Relaxed structures: I-43d Y2C3(110) on R-3m PtCoO2(0001)

2 cells of Y2C3(110) on 15 of PtCoO2(0001), with [1-11] along [41-50]; the film is strained by +4.9% and +2.7% in the plane and −2.9% along its normal. The learned potential PET-MAD placed the film on the substrate, for up to three pairs of terminations. DFT then relaxed up to 6 Å on each side of the interface, with the rest of the substrate held and the rest of the film rigid, and the same atoms of each slab alone.

The interface (48 C, 30 Co, 60 O, 30 Pt and 32 Y atoms), relaxed in r2SCAN+rVV10:
200
Lattice="-1.4077 7.3145 0 -14.0768 0 0 0 0 35.84" pbc="T T F"
Pt -14.073 0.025 6.704
Pt -11.257 0.025 6.704
Pt -8.442 0.025 6.704
Pt -5.627 0.025 6.704
Pt -2.811 0.025 6.704
Pt -12.665 2.463 6.704
Pt -9.85 2.463 6.704
Pt -7.034 2.463 6.704
Pt -4.219 2.463 6.704
Pt -1.404 2.463 6.704
Pt -14.073 4.901 6.704
Pt -11.258 4.901 6.704
Pt -8.442 4.901 6.704
Pt -5.627 4.901 6.704
Pt -2.811 4.901 6.704
O -14.075 0.003 8.811
O -11.259 0.003 8.811
O -8.444 0.003 8.811
O -5.629 0.003 8.811
O -2.813 0.003 8.811
O -12.667 2.441 8.811
O -9.852 2.441 8.811
O -7.036 2.441 8.811
O -4.221 2.441 8.811
O -1.406 2.441 8.811
O -14.075 4.879 8.811
O -11.259 4.879 8.811
O -8.444 4.879 8.811
O -5.629 4.879 8.811
O -2.813 4.879 8.811
Co -12.668 0.815 9.747
Co -9.852 0.815 9.747
Co -7.037 0.815 9.747
Co -4.222 0.815 9.747
Co -1.406 0.815 9.747
Co -14.075 3.253 9.747
Co -11.26 3.253 9.747
Co -8.445 3.253 9.747
Co -5.629 3.253 9.747
Co -2.814 3.253 9.747
Co -12.668 5.691 9.747
Co -9.852 5.691 9.747
Co -7.037 5.691 9.747
Co -4.222 5.691 9.747
Co -1.406 5.691 9.747
O -14.075 1.627 10.708
O -11.26 1.627 10.708
O -8.444 1.627 10.708
O -5.629 1.627 10.708
O -2.814 1.627 10.708
O -12.667 4.066 10.708
O -9.852 4.066 10.708
O -7.037 4.066 10.708
O -4.221 4.066 10.708
O -1.406 4.066 10.708
O -14.075 6.504 10.708
O -11.26 6.504 10.708
O -8.444 6.504 10.708
O -5.629 6.504 10.708
O -2.814 6.504 10.708
Pt -14.075 1.624 12.694
Pt -11.248 1.62 12.695
Pt -8.448 1.623 12.701
Pt -5.635 1.634 12.7
Pt -2.818 1.63 12.698
Pt -12.664 4.061 12.697
Pt -9.855 4.069 12.709
Pt -7.046 4.069 12.695
Pt -4.223 4.064 12.7
Pt -1.412 4.062 12.699
Pt -14.085 6.497 12.699
Pt -11.258 6.495 12.704
Pt -8.441 6.503 12.705
Pt -5.633 6.506 12.696
Pt -2.815 6.498 12.7
O -14.074 1.614 14.691
O -11.239 1.611 14.687
O -8.449 1.62 14.702
O -5.64 1.643 14.703
O -2.821 1.635 14.698
O -12.661 4.053 14.694
O -9.859 4.061 14.722
O -7.055 4.069 14.69
O -4.225 4.066 14.705
O -1.419 4.061 14.7
O -14.09 6.491 14.695
O -11.254 6.486 14.709
O -8.445 6.506 14.71
O -5.639 6.507 14.691
O -2.814 6.493 14.704
Co -12.66 2.418 15.606
Co -7.049 2.445 15.637
Co -1.394 2.441 15.646
Co -14.077 4.864 15.643
Co -5.643 4.879 15.632
Co -4.221 7.308 15.643
Co -8.46 0.011 15.692
Co -5.641 0.014 15.668
Co -9.852 2.396 15.678
Co -4.237 2.451 15.662
Co -11.273 4.874 15.678
Co -8.45 4.884 15.662
Co -2.819 4.884 15.682
Co -12.649 7.305 15.66
Co -1.408 7.299 15.663
O -9.865 0.801 16.632
O -7.041 5.7 16.633
O -12.658 0.763 16.69
O -4.188 0.797 16.689
O -1.406 0.821 16.686
O -7.039 0.851 16.675
O -14.049 3.219 16.665
O -11.252 3.215 16.736
O -8.446 3.231 16.747
O -5.662 3.275 16.731
O -2.816 3.265 16.662
O -12.709 5.693 16.652
O -9.857 5.699 16.673
O -4.252 5.695 16.66
O -1.394 5.684 16.661
Y -2.77 1.749 18.151
Y -12.748 2.314 18.329
Y -9.781 4.254 18.311
Y -6.863 2.253 18.45
Y -5.721 5.781 18.377
Y -14.119 5.984 18.428
C -12.298 4.422 19.308
C -4.968 0.564 19.424
C -7.701 4.573 19.597
C -11.892 5.579 19.747
C -4.699 1.792 19.796
C -9.451 2.203 19.898
C -12.803 0.524 20.026
C -8.585 1.241 20.046
C -2.382 4.986 19.981
C -3.338 5.881 19.987
C -6.56 4.435 20.288
Y -8.429 6.79 20.762
C -12.79 1.514 20.909
Y -0.794 3.239 20.922
Y -4.361 3.779 21.2
Y -10.509 0.131 21.259
Y -3.404 0.175 21.403
Y -11.19 3.711 21.414
Y -1.616 6.793 21.759
Y -7.967 3.033 21.873
C -6.33 1.411 22.223
C -14.04 5.18 22.164
C -2.668 2.351 22.488
C -10.317 5.941 22.502
C -5.655 0.355 22.625
C -1.566 1.593 22.692
C -13.439 4.11 22.651
C -9.206 5.217 22.667
C -10.351 2.06 23.025
C -4.158 5.728 23.025
Y -12.918 2.009 23.66
Y -6.595 5.642 23.71
C -10.545 1.141 23.996
C -4.21 4.798 23.996
Y -8.119 0.348 24.236
Y -4.949 2.167 24.192
Y -1.785 4.005 24.236
Y -12.691 5.825 24.192
C -7.397 2.951 24.471
C -15.139 6.608 24.471
Y -2.102 0.304 24.781
Y -9.844 3.961 24.781
C -13.604 0.268 25.361
C -7.27 3.925 25.361
C -12.459 3.276 25.738
C -6.124 6.933 25.738
C -5.828 0.442 25.824
C -13.571 4.099 25.824
C -2.688 2.404 25.868
C -10.431 6.061 25.868
Y -11.107 1.326 26.355
Y -4.772 4.983 26.355
C -2.706 3.277 26.895
C -10.448 6.934 26.895
Y -14.318 2 27.091
Y -7.274 1.963 27.07
Y -15.016 5.62 27.07
Y -7.983 5.657 27.091
C -9.579 3.322 27.163
C -3.244 6.979 27.163
Y -3.998 1.031 27.568
Y -11.741 4.688 27.568
C -12.528 0.4 28.18
C -9.636 2.502 28.162
C -6.193 4.058 28.18
C -3.302 6.159 28.162
C -5.338 3.11 28.265
C -13.08 6.768 28.265
C -5.935 0.189 28.814
C -13.678 3.846 28.814
Y -9.501 0.367 29.073
Y -3.167 4.025 29.073
C -7.141 0.136 29.182
C -0.807 3.793 29.182

The strained slab of I-43d Y2C3(110) alone (48 C and 32 Y atoms), relaxed in r2SCAN+rVV10:
80
Lattice="-1.4077 7.3145 0 -14.0768 0 0 0 0 24" pbc="T T F"
Y -8.868 3.916 6.742
Y -11.881 2.062 6.813
Y -0.977 0.319 6.943
C -11.29 4.415 6.917
Y -5.546 5.807 6.877
C -3.5 0.848 7.021
Y -13.547 5.461 7.305
Y -5.926 2.035 7.45
C -10.762 5.466 7.513
C -2.924 1.821 7.694
C -3.317 5.551 7.746
C -8.424 1.668 7.872
C -9.721 2.019 8.001
C -2.094 5.115 8.027
C -12.733 0.196 8.06
C -7.223 4.556 8.146
C -13.334 1.262 8.681
Y -8.638 6.604 8.897
Y -0.918 2.96 8.989
C -6.27 4.89 9.076
Y -10.548 0.133 9.509
Y -4.079 3.97 9.542
Y -3.482 0.223 9.623
Y -11.172 3.85 9.577
C -5.822 1.418 9.705
C -13.383 5.103 9.74
Y -7.929 3.018 9.997
Y -1.427 6.511 10.026
C -5.849 0.492 10.704
C -13.534 4.171 10.715
C -10.342 5.933 10.699
C -9.233 5.148 10.822
C -2.717 2.13 10.903
C -1.459 1.682 11.024
C -10.511 2.062 11.165
C -3.977 5.725 11.186
Y -13.074 2.007 11.782
Y -6.66 5.662 11.757
C -10.586 1.106 12.118
C -4.251 4.763 12.118
Y -4.99 2.132 12.315
Y -12.732 5.79 12.315
Y -8.16 0.313 12.359
Y -1.826 3.97 12.359
C -7.438 2.916 12.594
C -15.18 6.574 12.594
Y -2.143 0.269 12.904
Y -9.885 3.926 12.904
C -13.645 0.233 13.483
C -7.311 3.89 13.483
C -5.87 0.407 13.947
C -12.5 3.241 13.86
C -13.612 4.064 13.947
C -6.165 6.898 13.86
C -2.729 2.369 13.991
C -10.472 6.026 13.991
Y -11.148 1.291 14.478
Y -4.813 4.948 14.478
C -2.747 3.242 15.018
C -10.49 6.899 15.018
Y -7.315 1.928 15.193
Y -14.359 1.965 15.214
Y -15.057 5.585 15.193
Y -8.024 5.622 15.214
C -9.62 3.287 15.286
C -3.286 6.944 15.286
Y -4.039 0.996 15.69
Y -11.782 4.653 15.69
C -12.569 0.365 16.303
C -9.678 2.467 16.284
C -6.234 4.023 16.303
C -3.343 6.124 16.284
C -5.379 3.075 16.388
C -13.121 6.733 16.388
C -5.976 0.154 16.937
C -13.719 3.811 16.937
Y -9.542 0.332 17.196
Y -3.208 3.99 17.196
C -7.182 0.101 17.305
C -0.848 3.759 17.305

The interface (48 C, 30 Co, 60 O, 30 Pt and 32 Y atoms), relaxed in r2SCAN+rVV10:
200
Lattice="-1.4077 7.3145 0 -14.0768 0 0 0 0 35.84" pbc="T T F"
O -12.667 0.813 6.617
O -9.851 0.813 6.617
O -7.036 0.813 6.617
O -4.221 0.813 6.617
O -1.405 0.813 6.617
O -14.074 3.251 6.617
O -11.259 3.251 6.617
O -8.444 3.251 6.617
O -5.628 3.251 6.617
O -2.813 3.251 6.617
O -12.667 5.689 6.617
O -9.851 5.689 6.617
O -7.036 5.689 6.617
O -4.221 5.689 6.617
O -1.405 5.689 6.617
Co -14.075 1.625 7.487
Co -11.26 1.625 7.487
Co -8.444 1.625 7.487
Co -5.629 1.625 7.487
Co -2.814 1.625 7.487
Co -12.667 4.063 7.487
Co -9.852 4.063 7.487
Co -7.037 4.063 7.487
Co -4.221 4.063 7.487
Co -1.406 4.063 7.487
Co -14.075 6.501 7.487
Co -11.26 6.501 7.487
Co -8.444 6.501 7.487
Co -5.629 6.501 7.487
Co -2.814 6.501 7.487
O -12.667 2.436 8.484
O -9.852 2.436 8.484
O -7.037 2.436 8.484
O -4.221 2.436 8.484
O -1.406 2.436 8.484
O -14.075 4.874 8.484
O -11.26 4.874 8.484
O -8.444 4.874 8.484
O -5.629 4.874 8.484
O -2.814 4.874 8.484
O -12.667 7.312 8.484
O -9.852 7.312 8.484
O -7.037 7.312 8.484
O -4.221 7.312 8.484
O -1.406 7.312 8.484
Pt -12.669 2.437 10.454
Pt -9.854 2.437 10.454
Pt -7.039 2.437 10.454
Pt -4.223 2.437 10.454
Pt -1.408 2.437 10.454
Pt -14.077 4.875 10.454
Pt -11.262 4.875 10.454
Pt -8.446 4.875 10.454
Pt -5.631 4.875 10.454
Pt -2.816 4.875 10.454
Pt -12.669 7.313 10.454
Pt -9.854 7.313 10.454
Pt -7.039 7.313 10.454
Pt -4.223 7.313 10.454
Pt -1.408 7.313 10.454
O -5.643 0.009 12.443
O -9.857 2.444 12.446
O -4.234 2.437 12.443
O -7.05 2.451 12.445
O -5.641 4.88 12.444
O -4.215 7.299 12.45
O -8.454 0.012 12.463
O -12.666 2.426 12.451
O -1.4 2.42 12.453
O -14.068 4.864 12.454
O -11.254 4.895 12.458
O -8.459 4.903 12.453
O -2.816 4.862 12.454
O -15.477 7.298 12.458
O -12.661 7.307 12.457
Co -12.661 0.794 13.432
Co -9.873 0.827 13.428
Co -7.023 0.836 13.415
Co -4.234 0.812 13.411
Co -1.402 0.8 13.426
Co -14.064 3.219 13.428
Co -5.646 3.241 13.418
Co -2.821 3.233 13.408
Co -11.26 3.251 13.411
Co -8.454 3.285 13.411
Co -12.682 5.693 13.44
Co -9.86 5.706 13.437
Co -7.034 5.704 13.418
Co -4.24 5.671 13.42
Co -1.384 5.676 13.429
O -2.82 1.603 14.336
O -9.86 4.076 14.349
O -14.048 1.59 14.416
O -11.265 1.646 14.375
O -5.627 1.63 14.362
O -8.463 1.671 14.362
O -12.67 4.04 14.386
O -4.261 4.025 14.377
O -1.389 4.035 14.375
O -7.047 4.097 14.392
O -14.08 6.489 14.385
O -11.278 6.532 14.444
O -5.626 6.502 14.365
O -2.827 6.461 14.381
O -8.402 6.55 14.41
Pt -7.953 7.302 16.338
Pt -8.565 1.858 16.371
Pt -13.06 4.217 16.426
Pt -2.776 6.323 16.422
Pt -2.454 1.38 16.456
Pt -4.2 3.778 16.5
Pt -1.665 3.935 16.452
Pt -9.745 4.372 16.519
Pt -11.202 6.704 16.493
Pt -13.623 0.868 16.604
Pt -11.274 2.098 16.647
Pt -7.026 4.063 16.607
Pt -5.499 6.295 16.608
Pt -14.397 5.884 17.863
Pt -6.519 1.956 18.018
C -2.918 3.752 18.082
C -10.854 7.008 18.317
Y -4.011 0.886 18.541
Y -0.704 2.369 18.517
Y -8.414 5.86 18.494
Y -11.515 4.295 18.59
Y -11.706 0.71 18.908
Y -5.331 4.419 18.965
C -2.928 3.674 19.422
C -10.556 7.312 19.521
C -1.823 0.8 20.193
C -12.765 2.756 20.153
C -6.496 6.461 20.181
C -2.27 7.243 20.249
C -9.531 4.432 20.345
C -8.589 3.529 20.39
Y -14.896 5.296 20.623
Y -7.168 1.583 20.681
C -12.733 3.534 21.214
C -6.322 7.247 21.209
Y -3.218 2.493 21.489
Y -10.441 2.419 21.648
Y -10.985 6.066 21.581
Y -4.055 6.109 21.616
C -11.823 0.28 21.811
C -5.459 3.958 21.815
Y -14.053 1.488 22.04
Y -7.664 5.17 22.025
C -5.716 2.837 22.49
C -13.472 6.466 22.488
C -2.402 4.581 22.59
C -8.757 0.856 22.666
C -7.666 0.066 22.758
C -1.339 3.764 22.766
C -2.455 0.644 23.197
C -10.386 4.352 23.235
Y -5.128 0.617 23.654
Y -12.959 4.262 23.652
C -10.46 3.33 24.098
C -4.125 6.987 24.098
Y -11.198 0.699 24.294
Y -8.034 2.537 24.338
Y -4.864 4.356 24.294
Y -1.7 6.194 24.338
C -13.646 1.483 24.573
C -7.312 5.14 24.573
Y -2.017 2.493 24.883
Y -9.759 6.15 24.883
C -13.519 2.457 25.463
C -7.185 6.114 25.463
C -4.632 1.808 25.84
C -12.374 5.465 25.84
C -5.744 2.631 25.926
C -13.486 6.288 25.926
C -8.938 0.935 25.97
C -2.603 4.593 25.97
Y -11.022 3.515 26.457
Y -4.687 7.172 26.457
C -8.956 1.808 26.997
C -2.621 5.466 26.997
Y -13.524 0.494 27.172
Y -6.491 0.531 27.193
Y -14.233 4.189 27.193
Y -7.189 4.152 27.172
C -1.752 1.853 27.265
C -9.494 5.511 27.265
Y -3.913 3.22 27.67
Y -11.655 6.877 27.67
C -1.809 1.033 28.264
C -12.443 2.589 28.282
C -9.552 4.691 28.264
C -6.108 6.247 28.282
C -11.587 1.642 28.367
C -5.253 5.299 28.367
C -5.85 2.378 28.916
C -13.593 6.035 28.916
Y -9.416 2.556 29.175
Y -3.081 6.213 29.175
C -7.056 2.325 29.284
C -14.798 5.982 29.284

The interface (48 C, 30 Co, 60 O, 30 Pt and 32 Y atoms), relaxed in r2SCAN+rVV10:
200
Lattice="-1.4077 7.3145 0 -14.0768 0 0 0 0 35.84" pbc="T T F"
O -12.667 0.813 7.042
O -9.851 0.813 7.042
O -7.036 0.813 7.042
O -4.221 0.813 7.042
O -1.405 0.813 7.042
O -14.074 3.251 7.042
O -11.259 3.251 7.042
O -8.444 3.251 7.042
O -5.628 3.251 7.042
O -2.813 3.251 7.042
O -12.667 5.689 7.042
O -9.851 5.689 7.042
O -7.036 5.689 7.042
O -4.221 5.689 7.042
O -1.405 5.689 7.042
Co -14.075 1.625 7.912
Co -11.26 1.625 7.912
Co -8.444 1.625 7.912
Co -5.629 1.625 7.912
Co -2.814 1.625 7.912
Co -12.667 4.063 7.912
Co -9.852 4.063 7.912
Co -7.037 4.063 7.912
Co -4.221 4.063 7.912
Co -1.406 4.063 7.912
Co -14.075 6.501 7.912
Co -11.26 6.501 7.912
Co -8.444 6.501 7.912
Co -5.629 6.501 7.912
Co -2.814 6.501 7.912
O -12.667 2.436 8.909
O -9.852 2.436 8.909
O -7.037 2.436 8.909
O -4.221 2.436 8.909
O -1.406 2.436 8.909
O -14.075 4.874 8.909
O -11.26 4.874 8.909
O -8.444 4.874 8.909
O -5.629 4.874 8.909
O -2.814 4.874 8.909
O -12.667 7.312 8.909
O -9.852 7.312 8.909
O -7.037 7.312 8.909
O -4.221 7.312 8.909
O -1.406 7.312 8.909
Pt -12.669 2.437 10.879
Pt -9.854 2.437 10.879
Pt -7.039 2.437 10.879
Pt -4.223 2.437 10.879
Pt -1.408 2.437 10.879
Pt -14.077 4.875 10.879
Pt -11.262 4.875 10.879
Pt -8.446 4.875 10.879
Pt -5.631 4.875 10.879
Pt -2.816 4.875 10.879
Pt -12.669 7.313 10.879
Pt -9.854 7.313 10.879
Pt -7.039 7.313 10.879
Pt -4.223 7.313 10.879
Pt -1.408 7.313 10.879
O -11.262 0.004 12.866
O -2.816 0.002 12.887
O -0.011 0.007 12.88
O -9.855 2.432 12.862
O -7.039 2.419 12.87
O -4.226 2.427 12.873
O -1.404 2.435 12.887
O -12.678 2.461 12.87
O -14.081 4.883 12.884
O -11.248 4.887 12.88
O -8.457 4.879 12.883
O -5.634 4.875 12.878
O -2.817 4.88 12.884
O -9.843 7.296 12.885
O -7.042 7.309 12.883
Co -12.658 0.838 13.826
Co -9.852 0.814 13.834
Co -11.25 3.246 13.832
Co -8.448 3.238 13.828
Co -5.638 3.241 13.835
Co -2.835 3.241 13.841
Co -12.655 5.705 13.837
Co -1.412 5.705 13.844
Co -7.043 0.801 13.855
Co -4.23 0.801 13.851
Co -1.411 0.821 13.858
Co -14.072 3.254 13.853
Co -9.853 5.682 13.878
Co -7.045 5.686 13.854
Co -4.236 5.689 13.852
O -14.056 1.632 14.827
O -11.255 1.638 14.774
O -8.454 1.621 14.764
O -5.627 1.619 14.839
O -2.848 1.626 14.828
O -9.858 4.019 14.82
O -7.048 4.047 14.763
O -4.232 4.039 14.791
O -12.626 4.068 14.798
O -1.447 4.052 14.813
O -11.267 6.528 14.828
O -5.648 6.51 14.817
O -14.042 6.562 14.771
O -8.442 6.486 14.865
O -2.823 6.507 14.855
Pt -1.326 4.191 16.849
Pt -5.76 1.528 16.899
Pt -8.585 1.713 16.943
Pt -6.882 4.055 16.943
Pt -4.218 4.144 16.923
Pt -12.755 4.157 16.878
Pt -14.048 6.587 16.855
Pt -14.179 1.694 16.964
Pt -2.869 1.786 16.962
Pt -10.065 4.056 16.991
Pt -8.475 6.276 17.007
Pt -11.205 6.472 17.028
Y -2.828 6.612 17.048
Pt -11.312 1.585 17.089
Pt -5.668 6.465 17.062
C -14.74 5.565 18.409
C -13.933 4.379 18.489
C -6.31 1.418 18.67
C -10.325 5.204 18.718
C -0.877 1.812 18.896
C -2.229 1.915 18.869
C -8.998 5.654 19.012
Y -8.086 3.382 19.111
Pt -4.419 5.364 19.163
Y -8.681 0.348 19.314
Y -12.614 2.515 19.381
Y -4.471 2.643 19.738
Y -12.902 6.378 19.701
Y -6.908 6.468 19.779
C -6.644 1.419 19.911
Y -1.534 4.199 20.145
C -10.569 1.285 20.305
C -10.036 2.415 20.582
C -3.412 5.799 20.664
Y -1.773 0.957 21.047
C -12.793 0.49 21.163
C -6.276 3.951 21.206
Y -9.933 4.742 21.206
C -4.192 0.665 21.504
C -2.492 6.016 21.517
C -12.382 4.396 21.584
C -7.341 4.598 21.551
C -13.412 1.392 21.834
C -13.576 4.782 21.882
C -2.532 3.081 22.136
C -10.286 6.92 22.135
C -5.053 0.119 22.289
Y -11.026 1.78 22.815
Y -4.722 5.439 22.761
C -8.933 0.346 23.199
C -2.634 3.779 23.24
Y -15.062 6.343 23.273
Y -7.373 2.668 23.354
Y -14.423 2.767 23.457
Y -8.127 6.297 23.5
C -1.971 0.369 23.686
C -9.713 4.027 23.686
Y -4.071 1.917 23.896
Y -11.813 5.574 23.896
C -11.756 0.281 24.604
C -9.745 3.056 24.615
C -5.421 3.938 24.604
C -3.41 6.713 24.615
C -12.871 1.03 24.736
C -6.537 4.687 24.736
C -6.527 0.939 25.034
C -14.269 4.596 25.034
Y -9.119 0.874 25.586
Y -2.784 4.532 25.586
Y -12.108 3.068 26.049
Y -5.774 6.725 26.049
C -6.747 0.068 26.052
C -14.489 3.726 26.052
Y -1.071 0.971 26.195
Y -8.813 4.628 26.195
C -3.499 1.834 26.506
C -11.241 5.491 26.506
Y -5.956 2.775 26.699
Y -13.698 6.432 26.699
C -3.502 2.901 27.415
C -11.245 6.558 27.415
C -8.393 2.166 27.837
C -2.058 5.823 27.837
C -12.778 1.399 27.912
C -6.444 5.056 27.912
C -9.36 3.049 28.059
C -3.025 6.706 28.059
Y -0.827 3.626 28.306
Y -8.569 7.283 28.306
C -12.437 2.531 28.489
C -6.103 6.189 28.489
Y -3.388 0.859 28.793
Y -10.421 0.995 28.833
Y -11.13 4.516 28.793
Y -4.087 4.653 28.833

The strained slab of I-43d Y2C3(110) alone (48 C and 32 Y atoms), relaxed in r2SCAN+rVV10:
80
Lattice="-1.4077 7.3145 0 -14.0768 0 0 0 0 24" pbc="T T F"
C -6.721 2.123 6.754
C -14.463 5.779 6.753
Y -0.648 0.177 6.878
Y -8.391 3.834 6.88
C -5.954 1.186 7.113
C -13.696 4.841 7.113
C -1.32 2.48 7.592
C -9.062 6.138 7.592
C -2.601 2.495 7.66
C -10.342 6.152 7.66
C -10.01 2.579 7.997
C -3.674 6.237 7.994
Y -12.958 2.798 8.334
Y -6.624 6.456 8.334
C -10.676 1.659 8.609
C -4.341 5.318 8.609
Y -4.995 2.889 8.729
Y -12.737 6.545 8.729
Y -8.082 1.019 8.837
Y -1.747 4.677 8.837
C -13.779 0.392 9
C -7.444 4.051 9.001
Y -2.182 1.017 9.672
Y -9.924 4.675 9.673
C -13.436 1.042 10.125
C -7.093 4.697 10.126
C -4.607 0.691 10.166
C -5.914 1.062 10.21
C -12.349 4.347 10.166
C -13.655 4.722 10.212
C -2.666 3.202 10.61
C -10.408 6.859 10.61
Y -11.084 1.85 11.236
Y -4.75 5.507 11.236
C -8.928 0.58 11.43
C -2.593 4.238 11.428
Y -14.356 2.85 11.733
Y -7.374 2.807 11.734
Y -15.116 6.464 11.734
Y -8.022 6.508 11.734
C -1.962 0.449 12.107
C -9.704 4.107 12.107
Y -4.062 1.997 12.318
Y -11.804 5.654 12.318
C -11.747 0.361 13.025
C -9.736 3.135 13.036
C -5.412 4.018 13.025
C -3.401 6.793 13.036
C -12.862 1.109 13.157
C -6.528 4.766 13.157
C -6.518 1.018 13.455
C -14.26 4.676 13.455
Y -9.11 0.954 14.008
Y -2.775 4.612 14.008
C -6.738 0.148 14.473
Y -12.1 3.148 14.47
C -14.48 3.805 14.473
Y -5.765 6.805 14.47
Y -1.062 1.051 14.616
Y -8.804 4.708 14.616
C -3.49 1.913 14.927
C -11.232 5.571 14.927
Y -5.947 2.854 15.121
Y -13.69 6.512 15.121
C -3.494 2.981 15.837
C -11.236 6.638 15.837
C -12.769 1.479 16.333
C -8.384 2.246 16.258
C -6.435 5.136 16.333
C -2.05 5.903 16.258
C -9.351 3.128 16.48
C -3.016 6.786 16.48
Y -7.152 0.048 16.728
Y -0.818 3.705 16.728
C -12.429 2.611 16.91
C -6.094 6.268 16.91
Y -3.379 0.939 17.214
Y -11.121 4.596 17.214
Y -10.412 1.075 17.254
Y -4.078 4.732 17.254
